Relaxed structures: Fm-3m Cu(110) on P63/mmc Mg3BN3(10-12)

7 cells of Cu(110) on 1 of Mg3BN3(10-12), with [001] along [1-210]; the film is strained by −1.4% and −3.1% in the plane and +2.0% along its normal. The learned potential PET-MAD placed the film on the substrate, for up to three pairs of terminations. DFT then relaxed up to 6 Å on each side of the interface, with the rest of the substrate held and the rest of the film rigid, and the same atoms of each slab alone.

The interface (14 B, 70 Cu, 42 Mg and 42 N atoms), relaxed in r2SCAN+rVV10:
168
Lattice="3.5211 0 0 0 17.1135 0 0 0 48" pbc="T T F"
N 1.754 13.83 7.233
Mg 3.515 14.464 7.752
Mg 1.751 12.015 7.865
N 3.512 11.492 8.878
N 1.761 3.378 9.104
B 1.762 2.095 9.41
B 0 10.268 9.414
Mg 0 16.954 9.456
N 1.762 0.811 9.825
Mg 0 3.975 9.759
N 3.518 15.018 9.809
N 0.004 9.112 10.054
Mg 3.516 13.045 10.363
Mg 1.758 15.183 10.846
Mg 0.002 7.224 10.906
Mg 1.764 9.23 11.105
N 1.758 12.967 11.645
N 0.002 4.38 11.788
N 1.762 7.217 11.753
Mg 1.761 0.891 11.972
B 1.758 11.745 12.194
B 0.001 3.12 12.258
Mg 1.762 5.317 12.483
N 0.001 1.858 12.698
N 1.761 10.516 12.737
N 1.76 16.11 12.682
Mg 1.759 14.226 13.446
Mg 1.761 7.945 13.662
Mg 0 16.502 13.662
Mg 0 10.207 13.887
N 1.761 5.462 14.61
N 0 8.307 14.612
N 0 14.018 14.61
Mg 0 2.013 14.837
B 1.761 4.21 15.087
B 0 12.767 15.087
Mg 0 6.407 15.336
N 0 0.113 15.562
N 1.761 2.958 15.564
N 0 11.515 15.564
Mg 0 15.327 16.286
Mg 1.761 0.475 16.511
Mg 0 9.032 16.511
Mg 1.761 11.294 16.736
N 0 6.548 17.459
N 1.761 9.394 17.461
N 1.761 15.105 17.459
Mg 1.761 3.099 17.686
B 0 5.297 17.936
B 1.761 13.854 17.936
Mg 1.761 7.494 18.186
N 1.761 1.199 18.411
N 0 4.045 18.413
N 1.761 12.602 18.413
Mg 1.761 16.413 19.135
Mg 0 1.562 19.36
Mg 1.761 10.118 19.36
Mg 0 12.38 19.586
N 1.761 7.635 20.308
N 0 10.481 20.31
N 0 16.192 20.308
Mg 0 4.186 20.535
B 1.761 6.383 20.785
B 0 14.94 20.785
Mg 0 8.581 21.035
N 0 2.286 21.26
N 1.761 5.132 21.262
N 0 13.689 21.262
Mg 0 0.386 21.984
Mg 1.761 2.736 22.187
Mg 0 11.177 22.211
Mg 1.761 13.406 22.392
N 1.761 0.162 23.082
N 1.761 11.502 23.129
N 0 8.627 23.181
Mg 1.76 5.343 23.537
B 1.761 16.011 23.518
B 0 7.435 23.798
Mg 1.761 9.604 23.88
N 1.761 14.748 23.937
N 1.76 3.439 24.131
N 0 6.229 24.393
Mg 1.76 1.465 24.689
Mg 0 14.486 25.03
Mg 3.52 3.479 25.102
Mg 1.761 12.108 25.079
N 3.52 1.494 25.716
N 0.001 12.633 25.925
N 1.761 9.963 25.996
B 0 0.236 26.106
N 0.001 16.048 26.425
B 1.761 8.741 26.542
Mg 0.001 6.568 26.594
Mg 0.001 10.815 26.912
N 1.762 7.496 27.033
Mg 1.761 15.986 27.471
Mg 0.001 13.563 27.669
N 1.762 14.172 28.324
Cu 1.764 7.822 29.096
Cu 1.765 2.939 29.328
Cu 1.764 5.35 29.259
Cu 1.763 10.307 29.392
Cu 1.763 12.712 29.543
Cu 1.764 0.541 29.608
Cu 1.764 15.233 29.838
Cu 0.004 4.199 30.524
Cu 0.003 6.612 30.462
Cu 0.003 9.025 30.484
Cu 0.004 1.797 30.656
Cu 0.003 11.46 30.667
Cu 0.003 13.931 30.914
Cu 0.003 16.472 30.871
Cu 1.764 7.833 31.771
Cu 1.764 3 31.92
Cu 1.764 5.419 31.859
Cu 1.763 10.247 31.937
Cu 1.764 12.685 32.049
Cu 1.764 0.561 32.073
Cu 1.764 15.198 32.188
Cu 0.003 4.213 33.19
Cu 0.003 6.633 33.152
Cu 0.003 9.04 33.169
Cu 0.003 1.778 33.258
Cu 0.003 11.469 33.258
Cu 0.003 13.933 33.356
Cu 0.003 16.43 33.357
Cu 1.764 2.986 34.515
Cu 1.764 5.417 34.494
Cu 1.764 7.838 34.468
Cu 1.764 10.264 34.519
Cu 1.764 0.541 34.572
Cu 1.764 12.707 34.565
Cu 1.764 15.182 34.615
Cu 0.003 1.736 35.82
Cu 0.003 4.181 35.82
Cu 0.003 6.626 35.82
Cu 0.003 9.071 35.82
Cu 0.003 11.515 35.82
Cu 0.003 13.96 35.82
Cu 0.003 16.405 35.82
Cu 1.764 0.514 37.081
Cu 1.764 2.959 37.081
Cu 1.764 5.404 37.081
Cu 1.764 7.848 37.081
Cu 1.764 10.293 37.081
Cu 1.764 12.738 37.081
Cu 1.764 15.183 37.081
Cu 0.003 1.738 38.341
Cu 0.003 4.183 38.341
Cu 0.003 6.628 38.341
Cu 0.003 9.072 38.341
Cu 0.003 11.517 38.341
Cu 0.003 13.962 38.341
Cu 0.003 16.407 38.341
Cu 1.762 0.512 39.647
Cu 1.762 2.957 39.647
Cu 1.762 5.402 39.647
Cu 1.762 7.847 39.647
Cu 1.762 10.291 39.647
Cu 1.762 12.736 39.647
Cu 1.762 15.181 39.647
Cu 0.001 1.734 40.823
Cu 0.001 4.178 40.823
Cu 0.001 6.623 40.823
Cu 0.001 9.068 40.823
Cu 0.001 11.513 40.823
Cu 0.001 13.957 40.823
Cu 0.001 16.402 40.823

The slab of P63/mmc Mg3BN3(10-12) alone (14 B, 42 Mg and 42 N atoms), relaxed in r2SCAN+rVV10:
98
Lattice="3.5211 0 0 0 17.1135 0 0 0 34.56" pbc="T T F"
N 1.754 13.83 6.575
Mg 3.515 14.464 7.094
Mg 1.751 12.015 7.207
N 3.512 11.492 8.22
N 1.761 3.378 8.446
B 1.762 2.095 8.752
B 0 10.268 8.756
Mg 0 16.954 8.798
Mg 0 3.975 9.101
N 1.762 0.811 9.167
N 3.518 15.018 9.151
N 0.004 9.112 9.396
Mg 3.516 13.045 9.705
Mg 0.002 7.224 10.248
Mg 1.758 15.183 10.189
Mg 1.764 9.23 10.447
N 1.758 12.967 10.987
N 0.002 4.38 11.13
N 1.762 7.217 11.095
Mg 1.761 0.891 11.314
B 1.758 11.745 11.536
B 0.001 3.12 11.6
Mg 1.762 5.317 11.826
N 0.001 1.858 12.04
N 1.76 16.11 12.024
N 1.761 10.516 12.079
Mg 1.759 14.226 12.788
Mg 1.761 7.945 13.005
Mg 0 16.502 13.005
Mg 0 10.207 13.23
N 1.761 5.462 13.952
N 0 8.307 13.954
N 0 14.018 13.952
Mg 0 2.013 14.179
B 1.761 4.21 14.429
B 0 12.767 14.429
Mg 0 6.407 14.679
N 0 0.113 14.904
N 1.761 2.958 14.906
N 0 11.515 14.906
Mg 0 15.327 15.629
Mg 1.761 0.475 15.854
Mg 0 9.032 15.854
Mg 1.761 11.294 16.079
N 0 6.548 16.801
N 1.761 9.394 16.803
N 1.761 15.105 16.801
Mg 1.761 3.099 17.028
B 0 5.297 17.278
B 1.761 13.854 17.278
Mg 1.761 7.494 17.528
N 1.761 1.199 17.753
N 0 4.045 17.756
N 1.761 12.602 17.756
Mg 1.761 16.413 18.478
Mg 0 1.562 18.703
Mg 1.761 10.118 18.703
Mg 0 12.38 18.928
N 1.761 7.635 19.65
N 0 16.192 19.65
N 0 10.481 19.652
Mg 0 4.186 19.878
B 1.761 6.383 20.127
B 0 14.94 20.127
Mg 0 8.581 20.377
N 0 2.286 20.602
N 1.761 5.132 20.605
N 0 13.689 20.605
Mg 0 0.386 21.327
Mg 1.761 2.72 21.504
Mg 0 11.222 21.568
Mg 1.761 13.501 21.8
N 1.761 0.05 22.45
N 0 8.777 22.5
N 1.761 11.611 22.532
Mg 1.761 5.305 22.762
B 0 7.514 22.944
B 1.761 15.951 23.03
Mg 1.761 9.716 23.258
N 1.761 3.388 23.432
N 0 6.251 23.392
N 1.76 14.739 23.6
Mg 1.761 1.372 24.059
Mg 0 3.385 24.352
Mg 1.76 12.515 24.399
Mg 0 14.655 24.922
N 0 1.46 25.089
N 1.761 9.775 25.389
N 0 12.662 25.413
Mg 0.001 6.528 25.474
B 0 0.324 25.773
B 1.761 8.481 25.785
Mg 0 10.737 25.794
N 1.761 7.197 26.078
N 3.521 16.237 26.36
Mg 1.76 15.698 27.371
Mg 3.52 13.237 27.489
N 1.76 13.885 27.958

The strained slab of Fm-3m Cu(110) alone (70 Cu atoms), relaxed in r2SCAN+rVV10:
70
Lattice="3.5211 0 0 0 17.1135 0 0 0 25.6" pbc="T T F"
Cu 3.351 1.263 7.113
Cu 3.351 3.707 7.114
Cu 3.351 6.152 7.114
Cu 3.351 8.597 7.115
Cu 3.351 11.042 7.113
Cu 3.351 13.487 7.114
Cu 3.351 15.931 7.115
Cu 1.591 0.041 8.291
Cu 1.59 2.486 8.291
Cu 1.591 4.93 8.291
Cu 1.591 7.375 8.292
Cu 1.591 9.82 8.292
Cu 1.591 12.265 8.291
Cu 1.591 14.709 8.292
Cu 3.351 1.264 9.613
Cu 3.351 3.709 9.613
Cu 3.351 6.154 9.613
Cu 3.352 8.599 9.614
Cu 3.351 11.043 9.613
Cu 3.351 13.488 9.613
Cu 3.351 15.933 9.614
Cu 1.591 0.043 10.877
Cu 1.591 2.488 10.877
Cu 1.591 4.933 10.877
Cu 1.591 7.377 10.878
Cu 1.591 9.822 10.878
Cu 1.591 12.267 10.877
Cu 1.591 14.712 10.878
Cu 3.352 1.266 12.16
Cu 3.351 3.711 12.161
Cu 3.352 6.156 12.16
Cu 3.351 8.601 12.161
Cu 3.351 11.045 12.16
Cu 3.351 13.49 12.161
Cu 3.351 15.935 12.161
Cu 1.591 0.044 13.436
Cu 1.591 2.489 13.436
Cu 1.591 4.934 13.436
Cu 1.591 7.379 13.436
Cu 1.591 9.823 13.436
Cu 1.591 12.268 13.436
Cu 1.591 14.713 13.436
Cu 3.351 1.267 14.696
Cu 3.351 3.712 14.696
Cu 3.351 6.156 14.696
Cu 3.351 8.601 14.696
Cu 3.351 11.046 14.696
Cu 3.351 13.491 14.696
Cu 3.351 15.936 14.696
Cu 1.591 0.046 15.957
Cu 1.591 2.491 15.957
Cu 1.591 4.936 15.957
Cu 1.591 7.38 15.957
Cu 1.591 9.825 15.957
Cu 1.591 12.27 15.957
Cu 1.591 14.715 15.957
Cu 3.35 1.265 17.262
Cu 3.35 3.71 17.262
Cu 3.35 6.155 17.262
Cu 3.35 8.6 17.262
Cu 3.35 11.044 17.262
Cu 3.35 13.489 17.262
Cu 3.35 15.934 17.262
Cu 1.589 0.042 18.439
Cu 1.589 2.486 18.439
Cu 1.589 4.931 18.439
Cu 1.589 7.376 18.439
Cu 1.589 9.821 18.439
Cu 1.589 12.266 18.439
Cu 1.589 14.71 18.439

The interface (14 B, 70 Cu, 42 Mg and 42 N atoms), relaxed in r2SCAN+rVV10:
168
Lattice="3.5211 0 0 0 17.1135 0 0 0 46.08" pbc="T T F"
Mg 1.794 5.331 7.016
Mg 0.037 7.928 6.999
N 0.035 6.022 7.628
N 1.791 3.397 7.833
B 1.698 2.09 8.09
N 0.969 11.634 8.15
Mg 3.325 16.734 8.151
B 0.494 10.427 8.275
N 1.588 0.808 8.467
N 0.126 9.129 8.596
Mg 2.784 12.804 8.603
Mg 0.026 4.116 8.655
N 3.194 14.856 8.667
Mg 0.097 6.995 9.579
Mg 1.909 9.179 9.838
Mg 1.435 14.88 9.753
N 1.853 7.199 10.534
Mg 1.72 0.789 10.667
N 0.057 4.314 10.693
N 1.822 12.947 10.662
B 0.011 3.037 11.094
B 1.762 11.696 11.053
Mg 1.821 5.324 11.301
N 3.484 1.76 11.477
N 1.766 10.405 11.51
N 1.731 16.075 11.482
Mg 1.788 14.188 12.275
Mg 1.761 7.945 12.454
Mg 0 16.502 12.454
Mg 0 10.207 12.679
N 1.761 5.462 13.401
N 0 8.307 13.404
N 0 14.018 13.401
Mg 0 2.013 13.629
B 1.761 4.21 13.878
B 0 12.767 13.878
Mg 0 6.407 14.128
N 0 0.113 14.353
N 1.761 2.958 14.356
N 0 11.515 14.356
Mg 0 15.327 15.078
Mg 1.761 0.475 15.303
Mg 0 9.032 15.303
Mg 1.761 11.294 15.528
N 0 6.548 16.25
N 1.761 9.394 16.253
N 1.761 15.105 16.25
Mg 1.761 3.099 16.478
B 0 5.297 16.728
B 1.761 13.854 16.728
Mg 1.761 7.494 16.977
N 1.761 1.199 17.203
N 0 4.045 17.205
N 1.761 12.602 17.205
Mg 1.761 16.413 17.927
Mg 0 1.562 18.152
Mg 1.761 10.118 18.152
Mg 0 12.38 18.377
N 1.761 7.635 19.099
N 0 10.481 19.102
N 0 16.192 19.099
Mg 0 4.186 19.327
B 1.761 6.383 19.577
B 0 14.94 19.577
Mg 0 8.581 19.826
N 0 2.286 20.052
N 1.761 5.132 20.054
N 0 13.689 20.054
Mg 0 0.386 20.776
Mg 1.759 2.72 20.948
Mg 3.52 11.239 21.023
Mg 1.758 13.517 21.266
N 0.002 8.822 21.94
N 1.769 0.048 21.967
N 1.76 11.651 22.04
Mg 1.749 5.286 22.117
B 3.516 7.535 22.291
B 1.752 15.938 22.536
N 3.508 6.245 22.645
Mg 1.762 9.748 22.707
N 1.754 3.388 22.882
N 1.736 14.714 23.078
Mg 1.811 1.424 23.495
Mg 3.506 3.603 23.832
Mg 1.75 12.506 23.937
Mg 3.502 14.704 24.409
Mg 3.479 6.433 24.663
N 0.094 1.609 24.756
N 1.765 9.834 24.801
B 1.743 8.533 25.129
N 3.51 12.75 25.057
B 3.489 0.367 25.319
N 1.72 7.212 25.291
Mg 0.009 10.743 25.495
N 3.488 4.533 25.739
N 3.311 16.233 25.682
Mg 1.483 2.747 26.069
Mg 1.696 5.502 26.469
Cu 3.481 13.204 26.954
Cu 3.332 15.896 27.55
Cu 3.346 3.839 27.747
Cu 3.33 1.292 27.816
Cu 3.363 8.657 27.878
Cu 3.345 11.044 27.996
Cu 3.389 6.273 28.173
Cu 1.573 14.691 28.779
Cu 1.575 0.026 28.942
Cu 1.586 2.512 28.946
Cu 1.589 12.347 28.887
Cu 1.592 9.866 29.09
Cu 1.61 4.96 29.168
Cu 1.614 7.454 29.17
Cu 3.346 13.52 30.119
Cu 3.34 15.922 30.138
Cu 3.348 1.255 30.3
Cu 3.359 3.7 30.323
Cu 3.361 8.645 30.409
Cu 3.351 11.106 30.392
Cu 3.363 6.17 30.521
Cu 1.588 0.034 31.543
Cu 1.587 14.731 31.487
Cu 1.592 2.475 31.574
Cu 1.595 9.866 31.638
Cu 1.591 12.327 31.554
Cu 1.597 4.916 31.668
Cu 1.598 7.407 31.682
Cu 3.351 13.522 32.822
Cu 3.351 15.942 32.82
Cu 3.352 1.26 32.866
Cu 3.354 3.699 32.887
Cu 3.355 6.161 32.948
Cu 3.355 8.63 32.92
Cu 3.354 11.085 32.898
Cu 1.593 0.057 34.166
Cu 1.593 2.502 34.166
Cu 1.593 4.947 34.166
Cu 1.593 7.392 34.166
Cu 1.593 9.836 34.166
Cu 1.593 12.281 34.166
Cu 1.593 14.726 34.166
Cu 3.353 1.28 35.426
Cu 3.353 3.724 35.426
Cu 3.353 6.169 35.426
Cu 3.353 8.614 35.426
Cu 3.353 11.059 35.426
Cu 3.353 13.504 35.426
Cu 3.353 15.948 35.426
Cu 1.592 0.059 36.687
Cu 1.592 2.504 36.687
Cu 1.592 4.948 36.687
Cu 1.592 7.393 36.687
Cu 1.592 9.838 36.687
Cu 1.592 12.283 36.687
Cu 1.592 14.728 36.687
Cu 3.352 1.278 37.992
Cu 3.352 3.723 37.992
Cu 3.352 6.168 37.992
Cu 3.352 8.612 37.992
Cu 3.352 11.057 37.992
Cu 3.352 13.502 37.992
Cu 3.352 15.947 37.992
Cu 1.59 0.054 39.168
Cu 1.59 2.499 39.168
Cu 1.59 4.944 39.168
Cu 1.59 7.389 39.168
Cu 1.59 9.834 39.168
Cu 1.59 12.278 39.168
Cu 1.59 14.723 39.168

The slab of P63/mmc Mg3BN3(10-12) alone (14 B, 42 Mg and 42 N atoms), relaxed in r2SCAN+rVV10:
98
Lattice="3.5211 0 0 0 17.1135 0 0 0 33.6" pbc="T T F"
Mg 1.794 5.331 7.049
Mg 0.037 7.928 7.032
N 0.035 6.022 7.661
N 1.791 3.397 7.866
B 1.698 2.09 8.123
N 0.969 11.634 8.183
Mg 3.325 16.734 8.184
B 0.494 10.427 8.308
N 1.588 0.808 8.5
N 0.126 9.129 8.629
Mg 2.784 12.804 8.636
Mg 0.026 4.116 8.688
N 3.194 14.856 8.7
Mg 0.097 6.995 9.612
Mg 1.435 14.88 9.786
Mg 1.909 9.179 9.871
N 1.853 7.199 10.567
Mg 1.72 0.789 10.7
N 0.057 4.314 10.726
N 1.822 12.947 10.695
B 0.011 3.037 11.127
B 1.762 11.696 11.086
Mg 1.821 5.324 11.334
N 3.484 1.76 11.51
N 1.766 10.405 11.543
N 1.731 16.075 11.515
Mg 1.788 14.188 12.308
Mg 1.761 7.945 12.487
Mg 0 16.502 12.487
Mg 0 10.207 12.712
N 1.761 5.462 13.434
N 0 8.307 13.437
N 0 14.018 13.434
Mg 0 2.013 13.662
B 1.761 4.21 13.911
B 0 12.767 13.911
Mg 0 6.407 14.161
N 0 0.113 14.386
N 1.761 2.958 14.389
N 0 11.515 14.389
Mg 0 15.327 15.111
Mg 1.761 0.475 15.336
Mg 0 9.032 15.336
Mg 1.761 11.294 15.561
N 0 6.548 16.283
N 1.761 9.394 16.286
N 1.761 15.105 16.283
Mg 1.761 3.099 16.511
B 0 5.297 16.761
B 1.761 13.854 16.761
Mg 1.761 7.494 17.01
N 1.761 1.199 17.235
N 0 4.045 17.238
N 1.761 12.602 17.238
Mg 1.761 16.413 17.96
Mg 0 1.562 18.185
Mg 1.761 10.118 18.185
Mg 0 12.38 18.41
N 1.761 7.635 19.132
N 0 10.481 19.135
N 0 16.192 19.132
Mg 0 4.186 19.36
B 1.761 6.383 19.61
B 0 14.94 19.61
Mg 0 8.581 19.86
N 0 2.286 20.085
N 1.761 5.132 20.087
N 0 13.689 20.087
Mg 0 0.386 20.809
Mg 0.01 11.271 21.04
Mg 1.76 2.505 21.108
Mg 1.761 13.528 21.213
N 1.754 0.2 21.844
N 1.771 11.651 22.021
N 0.012 8.732 22.078
Mg 1.796 5.165 22.176
B 1.773 16.065 22.336
B 0.024 7.443 22.431
N 0.06 6.156 22.848
Mg 1.782 9.795 22.812
N 1.782 14.858 22.884
N 1.742 3.24 23.119
Mg 1.662 1.124 23.702
Mg 1.802 12.818 23.787
Mg 3.503 3.752 24.029
Mg 0.019 15.026 24.233
N 3.471 0.111 24.584
N 0.041 13.034 24.747
Mg 0.429 6.627 24.832
N 1.835 9.983 25.028
Mg 0.075 11.162 25.32
B 2.023 8.704 25.386
B 3.107 0.887 25.618
N 2.191 7.393 25.611
N 0.476 4.772 25.952
N 2.693 1.882 26.417
Mg 2.232 5.528 26.512
Mg 0.933 2.843 26.571
